Relaxed surfaces of MnCr7Si16 (P4/mmm)

Miller indices refer to the conventional cell with roughly a = 6.1 Å, c = 7.5 Å. A slab's termination, or an adsorbate's site, needn't be the most stable one. Unless it was free, the lattice is the bulk crystal's, which may come from another functional.

A (110) slab (42 Cr, 6 Mn and 96 Si atoms, net moment 0.8 μB), relaxed in r2SCAN with the first 48 atoms held:
144
Lattice="8.6448 0 0 0 14.8938 0 0 0 25.0934" pbc="T T F"
Cr 0 0 11.462
Mn 4.322 0 11.462
Si 2.161 1.213 11.462
Si 6.484 1.213 11.462
Si 0 2.514 11.462
Si 4.322 2.514 11.462
Cr 2.169 3.723 11.462
Cr 6.476 3.723 11.462
Si 0 4.933 11.462
Si 4.322 4.932 11.462
Si 2.161 6.234 11.462
Si 6.484 6.234 11.462
Cr 0 7.447 11.462
Mn 4.322 7.447 11.462
Si 2.161 8.66 11.462
Si 6.484 8.66 11.462
Si 0 9.961 11.462
Si 4.322 9.961 11.462
Cr 2.169 11.17 11.462
Cr 6.476 11.17 11.462
Si 0 12.379 11.462
Si 4.322 12.379 11.462
Si 2.161 13.681 11.462
Si 6.484 13.681 11.462
Cr 2.161 0 13.624
Cr 6.484 0 13.624
Si 0 1.213 13.623
Si 4.322 1.213 13.624
Si 2.161 2.505 13.624
Si 6.484 2.505 13.624
Cr 0 3.723 13.631
Cr 4.322 3.723 13.616
Si 2.161 4.942 13.624
Si 6.484 4.942 13.624
Si 0 6.234 13.623
Si 4.322 6.234 13.624
Cr 2.161 7.447 13.624
Cr 6.484 7.447 13.624
Si 0 8.66 13.623
Si 4.322 8.66 13.624
Si 2.161 9.952 13.624
Si 6.484 9.952 13.624
Cr 0 11.17 13.631
Cr 4.322 11.17 13.616
Si 2.161 12.388 13.624
Si 6.484 12.388 13.624
Si 0 13.681 13.623
Si 4.322 13.681 13.624
Si 2.145 1.197 7.095
Si 6.5 1.197 7.095
Si 0 2.496 7.06
Si 4.322 2.519 7.057
Si 0 4.934 7.067
Si 4.322 4.896 7.104
Si 2.057 6.25 7.109
Si 6.588 6.25 7.109
Si 2.057 8.644 7.109
Si 6.588 8.644 7.109
Si 0 9.96 7.067
Si 4.322 9.997 7.104
Si 0 12.398 7.06
Si 4.322 12.375 7.057
Si 2.145 13.697 7.095
Si 6.5 13.697 7.095
Cr 4.322 0 7.236
Cr 2.136 3.735 7.229
Cr 6.508 3.735 7.229
Cr 4.322 7.447 7.181
Cr 2.136 11.159 7.229
Cr 6.508 11.159 7.229
Mn 0 0 7.319
Mn 0 7.447 7.374
Cr 2.179 0 9.33
Cr 6.466 0 9.33
Si 0 1.231 9.3
Si 4.322 1.23 9.262
Si 2.165 2.493 9.293
Si 6.48 2.493 9.293
Cr 0 3.724 9.298
Cr 4.322 3.735 9.315
Si 2.166 4.948 9.3
Si 6.479 4.948 9.3
Si 0 6.218 9.301
Si 4.322 6.213 9.302
Cr 2.191 7.447 9.325
Cr 6.454 7.447 9.325
Si 0 8.675 9.301
Si 4.322 8.681 9.302
Si 2.166 9.946 9.3
Si 6.479 9.946 9.3
Cr 0 11.17 9.298
Cr 4.322 11.159 9.315
Si 2.165 12.401 9.293
Si 6.48 12.401 9.293
Si 0 13.663 9.3
Si 4.322 13.664 9.262
Mn 0 0 15.735
Mn 0 7.447 15.745
Cr 4.322 0 15.771
Si 2.164 1.229 15.804
Si 6.481 1.229 15.804
Si 0 2.492 15.8
Si 4.322 2.497 15.785
Cr 2.169 3.73 15.776
Cr 6.476 3.73 15.776
Si 0 4.935 15.794
Si 4.322 4.944 15.768
Si 2.16 6.219 15.792
Si 6.485 6.219 15.792
Cr 4.322 7.447 15.781
Si 2.16 8.675 15.792
Si 6.485 8.675 15.792
Si 4.322 9.95 15.768
Si 0 9.959 15.794
Cr 2.169 11.164 15.776
Cr 6.476 11.164 15.776
Si 0 12.401 15.8
Si 4.322 12.397 15.785
Si 2.164 13.665 15.804
Si 6.481 13.665 15.804
Cr 2.146 0 17.814
Cr 6.499 0 17.814
Cr 0 3.718 17.814
Cr 0 11.176 17.814
Cr 4.322 3.743 17.892
Cr 2.141 7.447 17.865
Cr 6.504 7.447 17.865
Cr 4.322 11.151 17.892
Si 0 1.199 18.005
Si 4.322 1.195 17.99
Si 2.121 2.499 18.023
Si 6.524 2.499 18.023
Si 2.104 4.909 17.98
Si 6.54 4.909 17.98
Si 0 6.224 17.976
Si 4.322 6.25 17.968
Si 4.322 8.643 17.968
Si 0 8.67 17.976
Si 2.104 9.985 17.98
Si 6.54 9.985 17.98
Si 2.121 12.395 18.023
Si 6.524 12.395 18.023
Si 0 13.695 18.005
Si 4.322 13.699 17.99

A (001) slab (14 Cr, 2 Mn and 32 Si atoms, net moment 1.1 μB), relaxed in r2SCAN with the first 16 atoms held:
48
Lattice="6.1128 0 0 0 6.1128 0 0 0 27.8813" pbc="T T F"
Cr 1.523 1.523 12.076
Cr 4.59 1.523 12.076
Cr 1.523 4.59 12.076
Cr 4.59 4.59 12.076
Si 0 0 13.285
Si 3.056 0 13.294
Si 0 3.056 13.294
Si 3.056 3.056 13.285
Si 1.529 1.529 14.587
Si 4.584 1.529 14.587
Si 1.529 4.584 14.587
Si 4.584 4.584 14.587
Mn 0 0 15.8
Cr 3.056 0 15.8
Cr 0 3.056 15.8
Cr 3.056 3.056 15.8
Si 1.457 1.457 7.122
Si 4.656 1.457 7.122
Si 1.457 4.656 7.122
Si 4.656 4.656 7.122
Cr 3.056 3.056 8.336
Cr 3.056 0 8.361
Cr 0 3.056 8.361
Mn 0 0 8.476
Si 1.543 1.543 9.547
Si 4.569 1.543 9.547
Si 1.543 4.569 9.547
Si 4.569 4.569 9.547
Si 3.056 0 10.845
Si 0 3.056 10.845
Si 3.056 3.056 10.846
Si 0 0 10.855
Si 1.535 1.535 17.035
Si 4.578 1.535 17.035
Si 1.535 4.578 17.035
Si 4.578 4.578 17.035
Si 0 0 18.333
Si 3.056 0 18.321
Si 0 3.056 18.321
Si 3.056 3.056 18.333
Cr 1.526 1.526 19.491
Cr 4.587 1.526 19.491
Cr 1.526 4.587 19.491
Cr 4.587 4.587 19.491
Si 0 0 20.748
Si 3.056 0 20.726
Si 0 3.056 20.726
Si 3.056 3.056 20.744

A (101) slab (42 Cr, 6 Mn and 96 Si atoms, net moment 4 μB), relaxed in r2SCAN with the first 56 atoms held:
144
Lattice="6.1128 0 0 0 19.2689 0 0 0 28.0994" pbc="T T F"
Si 0 5.753 11.504
Si 3.056 5.76 11.51
Si 0 15.388 11.504
Si 3.056 15.395 11.51
Si 1.529 3.785 11.865
Si 4.584 3.785 11.865
Si 1.529 13.419 11.865
Si 4.584 13.419 11.865
Mn 0 1.878 12.277
Cr 3.056 1.878 12.277
Mn 0 11.512 12.277
Cr 3.056 11.512 12.277
Si 1.529 9.605 12.689
Si 4.584 9.605 12.689
Si 1.529 19.239 12.689
Si 4.584 19.239 12.689
Si 0 7.636 13.05
Si 3.056 7.629 13.044
Si 0 17.271 13.05
Si 3.056 17.264 13.044
Cr 1.523 5.722 13.462
Cr 4.59 5.722 13.462
Cr 1.523 15.356 13.462
Cr 4.59 15.356 13.462
Si 0 3.821 13.872
Si 3.056 3.814 13.866
Si 3.056 13.449 13.866
Si 0 13.456 13.872
Si 1.529 1.845 14.228
Si 4.584 1.845 14.228
Si 1.529 11.48 14.228
Si 4.584 11.48 14.228
Cr 0 9.573 14.639
Cr 3.056 9.573 14.639
Cr 0 19.207 14.639
Cr 3.056 19.207 14.639
Si 1.529 7.666 15.051
Si 4.584 7.666 15.051
Si 1.529 17.301 15.051
Si 4.584 17.301 15.051
Si 0 5.69 15.406
Si 3.056 5.697 15.412
Si 0 15.325 15.406
Si 3.056 15.332 15.412
Cr 1.523 3.789 15.816
Cr 4.59 3.789 15.816
Cr 1.523 13.424 15.816
Cr 4.59 13.424 15.816
Si 0 1.875 16.229
Si 3.056 1.882 16.235
Si 0 11.509 16.229
Si 3.056 11.516 16.235
Si 1.529 9.541 16.59
Si 4.584 9.541 16.59
Si 1.529 19.175 16.59
Si 4.584 19.175 16.59
Si 1.512 7.605 7.192
Si 4.601 7.605 7.192
Si 1.518 17.354 7.159
Si 4.595 17.354 7.159
Cr 3.056 15.378 7.547
Cr 3.056 5.773 7.599
Mn 0 15.438 7.632
Mn 0 5.791 7.674
Si 1.501 3.865 7.864
Si 4.611 3.865 7.864
Si 1.425 13.449 7.879
Si 4.688 13.449 7.879
Si 0 1.815 8.297
Si 3.056 1.788 8.329
Si 0 11.422 8.27
Si 3.056 11.378 8.342
Cr 1.522 9.566 8.791
Cr 4.591 9.566 8.791
Cr 1.53 19.204 8.791
Cr 4.582 19.204 8.791
Si 0 7.702 9.136
Si 3.056 7.69 9.109
Si 0 17.358 9.121
Si 3.056 17.352 9.11
Si 1.539 5.71 9.496
Si 4.574 5.71 9.496
Si 1.526 15.337 9.516
Si 4.587 15.337 9.516
Cr 0 3.784 9.933
Cr 3.056 3.785 9.907
Cr 0 13.425 9.942
Cr 3.056 13.425 9.859
Si 1.524 1.911 10.286
Si 4.589 1.911 10.286
Si 1.511 11.525 10.286
Si 4.602 11.525 10.286
Si 0 9.553 10.694
Si 3.056 9.563 10.688
Si 0 19.203 10.686
Si 3.056 19.208 10.692
Cr 1.525 7.664 11.128
Cr 4.588 7.664 11.128
Cr 1.527 17.291 11.118
Cr 4.586 17.291 11.118
Cr 3.056 7.65 16.978
Mn 0 7.654 16.964
Mn 0 17.288 16.962
Cr 3.056 17.284 16.976
Si 1.531 5.727 17.418
Si 4.582 5.727 17.418
Si 1.531 15.361 17.419
Si 4.581 15.361 17.419
Si 0 3.774 17.785
Si 3.056 3.768 17.797
Si 0 13.408 17.787
Si 3.056 13.402 17.798
Cr 1.525 1.864 18.206
Cr 4.588 1.864 18.206
Cr 1.525 11.499 18.207
Cr 4.588 11.499 18.207
Si 0 9.601 18.584
Si 3.056 9.595 18.574
Si 0 19.236 18.583
Si 3.056 19.229 18.574
Si 1.537 7.579 18.991
Si 4.576 7.579 18.991
Si 1.537 17.213 18.991
Si 4.576 17.213 18.991
Cr 0 5.747 19.272
Cr 3.056 5.731 19.3
Cr 0 15.382 19.27
Cr 3.056 15.366 19.298
Si 1.518 3.902 19.777
Si 4.595 3.902 19.777
Si 1.518 13.538 19.778
Si 4.595 13.538 19.778
Si 0 1.84 20.221
Si 3.056 1.83 20.208
Si 0 11.475 20.221
Si 3.056 11.465 20.208
Cr 1.527 9.507 20.492
Cr 4.586 9.507 20.492
Cr 1.527 19.141 20.491
Cr 4.586 19.141 20.491
Si 0 7.573 20.931
Si 0 17.207 20.931
Si 3.056 7.58 20.954
Si 3.056 17.214 20.954

A (201) slab (28 Cr, 4 Mn and 64 Si atoms), relaxed in r2SCAN:
96
Lattice="6.1128 0 0 0 16.0995 0 0 0 24.672" pbc="T T F"
Si 0 3.305 7.213
Si 3.056 3.264 7.202
Si 1.518 7.326 7.212
Si 4.595 7.326 7.212
Si 0 11.419 7.231
Si 3.056 11.404 7.21
Si 1.507 15.294 7.231
Si 4.606 15.294 7.231
Cr 1.52 1.634 8.139
Cr 4.593 1.634 8.139
Cr 3.056 5.661 8.113
Cr 1.526 9.724 8.144
Cr 4.586 9.724 8.144
Cr 0 5.68 8.183
Mn 0 13.72 8.241
Cr 3.056 13.719 8.175
Si 1.529 4.005 8.997
Si 4.584 4.005 8.997
Si 0 8.046 9.012
Si 3.056 8.05 9.003
Si 1.53 12.067 9.037
Si 4.583 12.067 9.037
Si 0 16.07 9.028
Si 3.056 16.068 9.002
Si 0 2.224 9.966
Si 3.056 2.224 9.968
Si 1.517 6.264 9.965
Si 4.595 6.264 9.965
Si 0 10.294 9.987
Si 3.056 10.29 9.983
Si 1.53 14.303 9.962
Si 4.583 14.303 9.962
Cr 1.525 0.536 10.93
Cr 4.588 0.536 10.93
Mn 0 4.557 10.931
Cr 3.056 4.564 10.911
Cr 1.528 8.582 10.938
Cr 4.585 8.582 10.938
Cr 0 12.597 10.971
Cr 3.056 12.602 10.964
Si 1.529 2.856 11.866
Si 4.584 2.856 11.866
Si 0 6.891 11.879
Si 3.056 6.888 11.865
Si 1.531 10.918 11.882
Si 4.582 10.918 11.882
Si 0 14.934 11.876
Si 3.056 14.938 11.877
Si 0 1.092 12.796
Si 3.056 1.088 12.795
Si 1.531 5.107 12.79
Si 4.582 5.107 12.79
Si 0 9.135 12.793
Si 3.056 9.138 12.807
Si 1.529 13.169 12.806
Si 4.584 13.169 12.806
Cr 0 3.428 13.701
Cr 3.056 3.423 13.709
Cr 1.528 7.444 13.734
Cr 4.585 7.444 13.734
Mn 0 11.469 13.741
Cr 1.525 15.489 13.742
Cr 4.588 15.489 13.742
Cr 3.056 11.462 13.761
Si 1.53 1.722 14.71
Si 4.583 1.722 14.71
Si 0 5.732 14.685
Si 3.056 5.736 14.689
Si 1.517 9.762 14.707
Si 4.595 9.762 14.707
Si 0 13.802 14.706
Si 3.056 13.801 14.704
Si 1.53 3.958 15.635
Si 4.583 3.958 15.635
Si 0 16.056 15.644
Si 0 7.979 15.66
Si 3.056 7.976 15.669
Si 1.529 12.021 15.675
Si 4.584 12.021 15.675
Si 3.056 16.057 15.67
Mn 0 2.306 16.431
Cr 3.056 2.307 16.498
Cr 1.527 6.301 16.528
Cr 4.586 6.301 16.528
Cr 0 10.345 16.489
Cr 1.52 14.392 16.533
Cr 4.593 14.392 16.533
Cr 3.056 10.365 16.559
Si 1.507 0.731 17.441
Si 4.606 0.731 17.441
Si 0 4.606 17.441
Si 3.056 4.621 17.462
Si 1.518 8.699 17.46
Si 4.595 8.699 17.46
Si 0 12.721 17.459
Si 3.056 12.761 17.47
